Relaxed structures from a DFT study of these cases:
- Mo(CO)6 adsorbed on bare C54-TiSi2(001)
- the reaction Mo(CO)6 → Mo(CO)5* + CO* (with further changes of bonds) on bare C54-TiSi2(001)

They can include metastable forms and reference structures, such as a clean host or a free molecule. Learned potentials proposed many of the starting structures, and made any amorphous part.

A slab (C6MoO6Si64Ti32), relaxed in r2SCAN+rVV10 with the first 48 atoms held:
109
Lattice="12.5473 0 0 -1.763 12.492 0 0 0 27.5" pbc="T T F"
Si 4.962 0.254 6
Ti 2.242 0.781 6
Si 12.07 1.307 6
Si 9.447 1.816 6
Ti 6.727 2.342 6
Si 4.008 2.869 6
Si 1.384 3.377 6
Ti 11.212 3.904 6
Si 8.493 4.43 6
Si 5.869 4.939 6
Ti 3.15 5.465 6
Si 0.43 5.992 6
Si 10.354 6.5 6
Ti 7.634 7.027 6
Si 4.915 7.553 6
Si 2.292 8.062 6
Ti -0.428 8.588 6
Si 9.4 9.115 6
Si 6.776 9.623 6
Ti 4.057 10.15 6
Si 1.338 10.676 6
Si -1.286 11.184 6
Ti 8.542 11.711 6
Si 5.822 12.238 6
Ti 0 0 8.127
Si 9.828 0.527 8.127
Si 7.204 1.035 8.127
Ti 4.485 1.562 8.127
Si 1.765 2.088 8.127
Si 11.689 2.596 8.127
Ti 8.97 3.123 8.127
Si 6.25 3.65 8.127
Si 3.627 4.158 8.127
Ti 0.907 4.684 8.127
Si 10.735 5.211 8.127
Si 8.112 5.719 8.127
Ti 5.392 6.246 8.127
Si 2.673 6.773 8.127
Si 0.049 7.281 8.127
Ti 9.877 7.808 8.127
Si 7.158 8.334 8.127
Si 4.534 8.842 8.127
Ti 1.814 9.369 8.127
Si -0.905 9.896 8.127
Si 9.019 10.404 8.127
Ti 6.299 10.93 8.127
Si 3.58 11.457 8.127
Si 0.956 11.965 8.127
Si 5.394 2.641 10.241
Ti 7.174 4.685 10.233
Si 8.979 6.714 10.232
Ti 3.624 7.799 10.229
Ti 6.289 0.003 10.345
Si 3.581 0.488 10.285
Si 0.942 1.023 10.273
Ti 10.749 1.576 10.272
Si 8.024 2.142 10.284
Ti 2.716 3.14 10.289
Si -0.001 3.632 10.262
Si 9.912 4.127 10.258
Si 4.447 5.249 10.28
Si 1.832 5.735 10.251
Ti -0.868 6.233 10.31
Si 6.343 7.234 10.281
Si 0.9 8.373 10.282
Si 10.796 8.835 10.274
Ti 8.09 9.346 10.33
Si 5.383 9.864 10.252
Si 2.747 10.356 10.348
Ti -0.01 10.929 10.346
Si 7.205 11.976 10.26
Si 9.862 11.511 10.352
Si 2.182 4.583 12.346
Si 8.592 7.79 12.317
Si 10.973 0.223 12.443
Ti 8.366 0.783 12.379
Si 5.725 1.56 12.364
Si 3.181 1.678 12.35
Si 10.145 2.879 12.361
Si 7.572 3.466 12.429
Ti 4.879 3.957 12.399
Si -0.384 4.779 12.375
Ti 9.471 5.409 12.391
Si 6.732 5.901 12.431
Si 4.044 6.565 12.405
Ti 1.327 7.036 12.377
Si 11.154 7.659 12.384
Ti 5.897 8.53 12.379
Ti 10.224 10.077 12.445
Si 7.529 10.837 12.377
Si 5.038 10.942 12.385
Ti 0.509 2.269 12.461
Si 3.159 8.93 12.459
Si 0.527 9.542 12.528
Ti 2.354 11.727 12.551
Si -0.362 12.186 12.633
C 12.442 0.517 13.6
C 0.767 10.98 13.791
O -0.022 1.772 14.205
O 1.929 11.297 14.385
C 9.938 9.762 14.859
Mo -1.251 11.219 14.971
O 9.123 8.966 15.14
C 1.664 0.159 15.956
C 9.823 11.902 16.129
C -0.448 9.888 16.241
O 2.238 0.911 16.584
O 8.952 12.326 16.743
O 0.025 9.108 16.936

A slab (C6MoO6Si64Ti32), relaxed in r2SCAN+rVV10 with the first 48 atoms held:
109
Lattice="12.5473 0 0 -1.763 12.492 0 0 0 27.5" pbc="T T F"
Si 4.962 0.254 6
Ti 2.242 0.781 6
Si 12.07 1.307 6
Si 9.447 1.816 6
Ti 6.727 2.342 6
Si 4.008 2.869 6
Si 1.384 3.377 6
Ti 11.212 3.904 6
Si 8.493 4.43 6
Si 5.869 4.939 6
Ti 3.15 5.465 6
Si 0.43 5.992 6
Si 10.354 6.5 6
Ti 7.634 7.027 6
Si 4.915 7.553 6
Si 2.292 8.062 6
Ti -0.428 8.588 6
Si 9.4 9.115 6
Si 6.776 9.623 6
Ti 4.057 10.15 6
Si 1.338 10.676 6
Si -1.286 11.184 6
Ti 8.542 11.711 6
Si 5.822 12.238 6
Ti 0 0 8.127
Si 9.828 0.527 8.127
Si 7.204 1.035 8.127
Ti 4.485 1.562 8.127
Si 1.765 2.088 8.127
Si 11.689 2.596 8.127
Ti 8.97 3.123 8.127
Si 6.25 3.65 8.127
Si 3.627 4.158 8.127
Ti 0.907 4.684 8.127
Si 10.735 5.211 8.127
Si 8.112 5.719 8.127
Ti 5.392 6.246 8.127
Si 2.673 6.773 8.127
Si 0.049 7.281 8.127
Ti 9.877 7.808 8.127
Si 7.158 8.334 8.127
Si 4.534 8.842 8.127
Ti 1.814 9.369 8.127
Si -0.905 9.896 8.127
Si 9.019 10.404 8.127
Ti 6.299 10.93 8.127
Si 3.58 11.457 8.127
Si 0.956 11.965 8.127
Ti 2.713 3.13 10.243
Si 4.474 5.213 10.239
Si 6.286 7.312 10.234
Ti 0.021 10.947 10.241
Ti 6.281 0.008 10.256
Si 3.536 0.563 10.285
Si 0.95 1.018 10.283
Ti 10.755 1.536 10.298
Si 8.046 2.058 10.253
Si 5.42 2.57 10.27
Si -0.011 3.66 10.285
Si 9.939 4.118 10.348
Ti 7.174 4.68 10.335
Si 1.827 5.712 10.319
Si 8.929 6.792 10.284
Ti 3.592 7.835 10.331
Si 0.871 8.362 10.345
Si 10.835 8.813 10.286
Ti 8.082 9.359 10.268
Si 5.34 9.93 10.259
Si 2.72 10.459 10.254
Si 9.866 11.436 10.251
Si 7.24 11.937 10.265
Ti 11.642 6.216 10.358
Si 11.247 0.096 12.332
Si 6.642 6.217 12.32
Ti 8.472 0.698 12.388
Si 5.765 1.318 12.401
Si 3.213 1.9 12.393
Si 10.045 2.832 12.433
Si 7.613 3.142 12.387
Ti 5.001 3.913 12.364
Si 2.25 4.424 12.413
Si 4.12 6.31 12.356
Si 8.553 8.028 12.403
Ti 5.754 8.609 12.367
Si 3.04 9.362 12.375
Si 0.417 9.71 12.431
Ti 10.313 10.128 12.396
Si 7.532 10.67 12.367
Si 4.926 11.153 12.384
Ti 2.235 11.783 12.418
Si -0.483 12.195 12.404
Ti 0.494 2.374 12.5
Ti 9.305 5.477 12.456
Si 11.197 7.621 12.537
Si -0.339 4.994 12.634
Ti 1.454 7.057 12.552
C 11.437 3.44 13.563
C -0.248 6.658 13.797
O -0.346 2.448 14.181
O 0.848 7.157 14.386
C 8.912 5.562 14.866
Mo 10.871 5.224 14.973
O 7.777 5.704 15.13
C 0.112 4.782 15.952
C 10.117 3.771 16.114
C 10.707 6.756 16.258
O 1.025 4.538 16.583
O 9.684 2.899 16.721
O 10.613 7.658 16.959

A slab (C6MoO6Si64Ti32), relaxed in r2SCAN+rVV10 with the first 48 atoms held:
109
Lattice="12.5473 0 0 -1.763 12.492 0 0 0 27.5" pbc="T T F"
Si 4.962 0.254 6
Ti 2.242 0.781 6
Si 12.07 1.307 6
Si 9.447 1.816 6
Ti 6.727 2.342 6
Si 4.008 2.869 6
Si 1.384 3.377 6
Ti 11.212 3.904 6
Si 8.493 4.43 6
Si 5.869 4.939 6
Ti 3.15 5.465 6
Si 0.43 5.992 6
Si 10.354 6.5 6
Ti 7.634 7.027 6
Si 4.915 7.553 6
Si 2.292 8.062 6
Ti -0.428 8.588 6
Si 9.4 9.115 6
Si 6.776 9.623 6
Ti 4.057 10.15 6
Si 1.338 10.676 6
Si -1.286 11.184 6
Ti 8.542 11.711 6
Si 5.822 12.238 6
Ti 0 0 8.127
Si 9.828 0.527 8.127
Si 7.204 1.035 8.127
Ti 4.485 1.562 8.127
Si 1.765 2.088 8.127
Si 11.689 2.596 8.127
Ti 8.97 3.123 8.127
Si 6.25 3.65 8.127
Si 3.627 4.158 8.127
Ti 0.907 4.684 8.127
Si 10.735 5.211 8.127
Si 8.112 5.719 8.127
Ti 5.392 6.246 8.127
Si 2.673 6.773 8.127
Si 0.049 7.281 8.127
Ti 9.877 7.808 8.127
Si 7.158 8.334 8.127
Si 4.534 8.842 8.127
Ti 1.814 9.369 8.127
Si -0.905 9.896 8.127
Si 9.019 10.404 8.127
Ti 6.299 10.93 8.127
Si 3.58 11.457 8.127
Si 0.956 11.965 8.127
Si 0.919 1.032 10.239
Ti 2.679 3.115 10.245
Ti 3.607 7.79 10.238
Si 9.89 11.427 10.234
Si 3.565 0.534 10.319
Ti 10.764 1.567 10.336
Si 8 2.128 10.348
Si 5.403 2.586 10.286
Si -0.027 3.675 10.269
Si 9.892 4.187 10.254
Ti 7.184 4.711 10.298
Si 4.442 5.231 10.283
Si 1.858 5.683 10.284
Ti 11.659 6.238 10.257
Si 8.934 6.802 10.264
Si 6.31 7.302 10.251
Si 0.91 8.281 10.256
Si 10.837 8.809 10.258
Ti 8.094 9.379 10.269
Si 5.341 9.924 10.286
Si 2.761 10.374 10.346
Ti 0.038 10.902 10.332
Si 7.246 11.947 10.283
Ti 6.298 0.029 10.359
Si 11.295 0.032 12.32
Si 6.687 6.148 12.332
Si 3.142 1.818 12.414
Ti 0.392 2.333 12.365
Si 10.326 3.105 12.39
Si 7.891 3.414 12.433
Si 2.177 4.344 12.395
Si -0.371 4.924 12.398
Ti 9.465 5.548 12.387
Si 4.113 6.555 12.409
Ti 1.396 6.955 12.418
Si 11.247 7.59 12.383
Si 8.648 8.069 12.368
Ti 5.87 8.612 12.397
Si 3.218 9.019 12.433
Si 0.585 9.374 12.377
Ti 10.42 10.131 12.367
Si 7.621 10.713 12.401
Si -0.492 12.426 12.355
Ti 8.631 0.769 12.456
Ti 4.894 3.873 12.5
Si 4.975 11.113 12.536
Si 5.728 1.251 12.634
Ti 2.178 11.679 12.553
C 6.498 2.806 13.563
C 3.875 12.079 13.798
O 5.735 3.799 14.181
O 2.78 11.582 14.389
C 9.026 0.679 14.865
Mo 7.069 1.023 14.971
O 10.16 0.532 15.128
C 5.28 1.469 15.951
C 7.828 2.484 16.096
C 5.469 11.988 16.263
O 4.367 1.714 16.579
O 8.265 3.363 16.691
O 5.563 11.09 16.969

A slab (C6MoO6Si64Ti32), relaxed in r2SCAN+rVV10 with the first 48 atoms held:
109
Lattice="12.5473 0 0 -1.763 12.492 0 0 0 27.5" pbc="T T F"
Si 4.962 0.254 6
Ti 2.242 0.781 6
Si 12.07 1.307 6
Si 9.447 1.816 6
Ti 6.727 2.342 6
Si 4.008 2.869 6
Si 1.384 3.377 6
Ti 11.212 3.904 6
Si 8.493 4.43 6
Si 5.869 4.939 6
Ti 3.15 5.465 6
Si 0.43 5.992 6
Si 10.354 6.5 6
Ti 7.634 7.027 6
Si 4.915 7.553 6
Si 2.292 8.062 6
Ti -0.428 8.588 6
Si 9.4 9.115 6
Si 6.776 9.623 6
Ti 4.057 10.15 6
Si 1.338 10.676 6
Si -1.286 11.184 6
Ti 8.542 11.711 6
Si 5.822 12.238 6
Ti 0 0 8.127
Si 9.828 0.527 8.127
Si 7.204 1.035 8.127
Ti 4.485 1.562 8.127
Si 1.765 2.088 8.127
Si 11.689 2.596 8.127
Ti 8.97 3.123 8.127
Si 6.25 3.65 8.127
Si 3.627 4.158 8.127
Ti 0.907 4.684 8.127
Si 10.735 5.211 8.127
Si 8.112 5.719 8.127
Ti 5.392 6.246 8.127
Si 2.673 6.773 8.127
Si 0.049 7.281 8.127
Ti 9.877 7.808 8.127
Si 7.158 8.334 8.127
Si 4.534 8.842 8.127
Ti 1.814 9.369 8.127
Si -0.905 9.896 8.127
Si 9.019 10.404 8.127
Ti 6.299 10.93 8.127
Si 3.58 11.457 8.127
Si 0.956 11.965 8.127
Ti 2.712 3.13 10.246
Si 9.91 4.135 10.243
Si 2.716 10.441 10.245
Ti 4.504 12.488 10.241
Si 3.525 0.578 10.28
Si 0.905 1.08 10.263
Ti 10.756 1.538 10.332
Si 8.042 2.055 10.263
Si 5.421 2.549 10.291
Si -0.034 3.671 10.288
Ti 7.185 4.655 10.316
Si 4.487 5.168 10.25
Si 1.892 5.678 10.313
Ti -0.881 6.267 10.272
Si 8.959 6.806 10.336
Si 6.322 7.276 10.266
Ti 3.626 7.809 10.343
Si 0.94 8.296 10.263
Si 10.805 8.835 10.276
Ti 8.085 9.352 10.299
Si 5.357 9.939 10.279
Ti 0.034 10.956 10.315
Si 9.882 11.438 10.262
Si 7.232 11.927 10.257
Si -0.174 5.052 12.32
Si 0.54 9.454 12.33
Si 11.176 0.026 12.364
Ti 8.48 0.685 12.385
Si 5.802 1.188 12.44
Si 3.098 1.879 12.432
Ti 0.32 2.378 12.446
Si 7.6 3.147 12.406
Ti 4.983 3.846 12.407
Ti 9.467 5.332 12.376
Si 6.656 6.124 12.383
Si 4.144 6.273 12.366
Ti 5.724 8.589 12.378
Si 3.081 9.366 12.371
Si 7.473 10.678 12.356
Si 4.868 11.244 12.436
Ti 2.179 11.767 12.387
Si -0.53 12.45 12.367
Si 10.036 2.824 12.457
Si 2.282 4.272 12.503
Ti 1.483 7.042 12.501
Si 11.291 7.537 12.459
Si 8.361 7.932 12.529
Ti 10.411 10.08 12.482
C 11.025 4.368 13.415
C 9.884 8.24 13.636
O 11.25 2.919 13.737
O 10.042 9.468 14.237
C 0.201 6.719 14.612
O 1.352 7.055 14.664
Mo 10.811 6.229 14.802
C 8.823 5.854 15.204
O 7.763 5.709 15.628
C 11.316 4.77 16.076
C 10.704 7.6 16.285
O 11.623 3.918 16.778
O 10.643 8.34 17.153

A slab (C6MoO6Si64Ti32), relaxed in r2SCAN+rVV10 with the first 48 atoms held:
109
Lattice="12.5473 0 0 -1.763 12.492 0 0 0 27.5" pbc="T T F"
Si 4.962 0.254 6
Ti 2.242 0.781 6
Si 12.07 1.307 6
Si 9.447 1.816 6
Ti 6.727 2.342 6
Si 4.008 2.869 6
Si 1.384 3.377 6
Ti 11.212 3.904 6
Si 8.493 4.43 6
Si 5.869 4.939 6
Ti 3.15 5.465 6
Si 0.43 5.992 6
Si 10.354 6.5 6
Ti 7.634 7.027 6
Si 4.915 7.553 6
Si 2.292 8.062 6
Ti -0.428 8.588 6
Si 9.4 9.115 6
Si 6.776 9.623 6
Ti 4.057 10.15 6
Si 1.338 10.676 6
Si -1.286 11.184 6
Ti 8.542 11.711 6
Si 5.822 12.238 6
Ti 0 0 8.127
Si 9.828 0.527 8.127
Si 7.204 1.035 8.127
Ti 4.485 1.562 8.127
Si 1.765 2.088 8.127
Si 11.689 2.596 8.127
Ti 8.97 3.123 8.127
Si 6.25 3.65 8.127
Si 3.627 4.158 8.127
Ti 0.907 4.684 8.127
Si 10.735 5.211 8.127
Si 8.112 5.719 8.127
Ti 5.392 6.246 8.127
Si 2.673 6.773 8.127
Si 0.049 7.281 8.127
Ti 9.877 7.808 8.127
Si 7.158 8.334 8.127
Si 4.534 8.842 8.127
Ti 1.815 9.369 8.127
Si -0.905 9.896 8.127
Si 9.019 10.404 8.127
Ti 6.299 10.931 8.127
Si 3.58 11.457 8.127
Si 0.956 11.965 8.127
Si 3.588 0.468 10.232
Ti 10.778 1.554 10.228
Si 10.786 8.887 10.242
Ti 0.02 10.931 10.234
Si 0.95 0.988 10.281
Si 8.054 2.128 10.283
Si 5.405 2.588 10.276
Ti 2.697 3.1 10.328
Si -0.009 3.616 10.251
Si 9.902 4.11 10.349
Ti 7.145 4.683 10.347
Si 1.812 5.73 10.261
Ti -0.865 6.25 10.345
Si 8.971 6.736 10.286
Si 6.336 7.269 10.275
Ti 3.593 7.821 10.27
Si 0.871 8.389 10.283
Ti 8.108 9.386 10.29
Si 5.392 9.878 10.264
Si 2.756 10.374 10.257
Si 9.84 11.495 10.28
Si 7.224 11.98 10.252
Ti 4.524 12.479 10.309
Si 4.469 5.265 10.354
Si 3.198 1.546 12.317
Si 7.576 10.831 12.347
Si 11.199 0.318 12.404
Ti 8.481 0.79 12.378
Si 5.757 1.405 12.386
Ti 0.506 2.283 12.38
Ti 4.83 3.83 12.45
Si 2.139 4.592 12.379
Si -0.353 4.693 12.383
Si 3.818 6.474 12.444
Ti 1.209 7.029 12.376
Si 11.115 7.805 12.364
Si 8.576 7.927 12.354
Si 3.005 9.128 12.359
Si 0.419 9.708 12.428
Ti 10.277 10.205 12.399
Si 5.002 11.028 12.378
Ti 2.313 11.654 12.391
Si -0.42 12.146 12.431
Si 10.315 2.683 12.461
Si 7.675 3.294 12.529
Ti 5.9 8.514 12.462
Ti 9.51 5.483 12.55
Si 6.792 5.939 12.634
C 5.287 6.764 13.602
C 7.924 4.73 13.79
O 5.372 8.019 14.208
O 9.087 5.044 14.382
C 4.557 3.519 14.867
Mo 5.913 4.978 14.973
O 3.745 2.721 15.148
C 7.072 6.407 15.956
C 4.446 5.666 16.139
C 6.726 3.65 16.239
O 7.652 7.151 16.588
O 3.585 6.095 16.763
O 7.208 2.873 16.93
